Relaxed structures: P63/mmc Ti(0001) on I41/amd YPO4(110)

4 cells of Ti(0001) on 1 of YPO4(110), with [2-1-10] along [1-1-1]; the film is strained by +2.8% and −4.4% in the plane and +0.3% along its normal. The learned potential PET-MAD placed the film on the substrate, for up to three pairs of terminations. DFT then relaxed up to 6 Å on each side of the interface, with the rest of the substrate held and the rest of the film rigid, and the same atoms of each slab alone.

The interface (O32P8Ti20Y8), relaxed in r2SCAN+rVV10:
68
Lattice="5.7099 0 0 -2.5345 5.1166 0 0 0 43.2" pbc="T T F"
O -1.315 3.855 6.741
O 4.504 1.251 6.752
P 4.443 2.556 7.545
Y 0.317 5.115 7.748
O 3.165 2.28 8.436
O 0.002 2.838 8.447
O 1.24 0.347 9.259
O 1.929 4.772 9.264
P 5.708 0.001 10.105
Y 1.588 2.558 10.075
O 3.384 3.852 10.95
O -0.208 1.264 10.953
O 2.641 1.261 11.671
O 0.535 3.855 11.671
P 2.855 0 12.527
Y -1.267 2.558 12.527
O 4.082 0.364 13.378
O -0.907 4.753 13.378
O 0.36 2.194 14.102
O 2.815 2.922 14.102
Y 0 0 14.953
P 1.588 2.558 14.953
O 1.806 1.297 15.804
O 1.369 3.82 15.804
O 4.661 1.297 16.528
O -1.486 3.82 16.528
Y 2.855 0 17.379
P -1.267 2.558 17.379
O 3.215 2.194 18.23
O -0.04 2.922 18.23
O 1.227 0.364 18.954
O 1.948 4.753 18.954
P 0 0 19.805
Y 1.588 2.558 19.805
O -0.221 1.264 20.658
O 3.396 3.853 20.659
O 2.627 1.262 21.382
O 0.547 3.851 21.384
Y 4.44 2.557 22.248
P 0.321 5.115 22.233
O 4.068 0.387 23.094
O -0.89 4.729 23.097
O 0.383 2.147 23.819
O 2.772 2.963 23.812
Y 3.175 5.111 24.631
P 1.575 2.57 24.694
O 1.887 1.345 25.607
O 1.259 3.804 25.581
Ti 3.529 1.524 27.257
Ti -0.552 3.799 27.332
Ti 2.381 4.062 27.447
Ti 0.648 1.212 27.481
Ti 0.804 4.96 29.485
Ti -0.808 2.28 29.616
Ti 2.037 2.337 29.555
Ti -1.978 4.828 29.722
Ti 0.738 1.341 31.953
Ti 3.593 1.341 31.953
Ti -0.529 3.9 31.953
Ti 2.326 3.9 31.953
Ti -0.739 2.255 34.313
Ti 2.116 2.255 34.313
Ti -2.007 4.813 34.313
Ti 0.848 4.813 34.313
Ti 0.71 1.355 36.493
Ti 3.565 1.355 36.493
Ti -0.557 3.913 36.493
Ti 2.298 3.913 36.493

The strained slab of P63/mmc Ti(0001) alone (Ti20), relaxed in r2SCAN+rVV10:
20
Lattice="5.7099 0 0 -2.5345 5.1166 0 0 0 22.4" pbc="T T F"
Ti 0.61 1.409 6.664
Ti 3.465 1.411 6.663
Ti -0.659 3.967 6.663
Ti 2.196 3.969 6.661
Ti -0.875 2.332 8.83
Ti 1.98 2.333 8.828
Ti -2.144 4.889 8.829
Ti 0.712 4.89 8.828
Ti 0.633 1.395 11.201
Ti 3.488 1.395 11.201
Ti -0.634 3.954 11.201
Ti 2.221 3.954 11.201
Ti -0.845 2.309 13.56
Ti 2.01 2.309 13.56
Ti -2.112 4.867 13.56
Ti 0.743 4.867 13.56
Ti 0.605 1.409 15.74
Ti 3.46 1.409 15.74
Ti -0.662 3.967 15.74
Ti 2.192 3.967 15.74
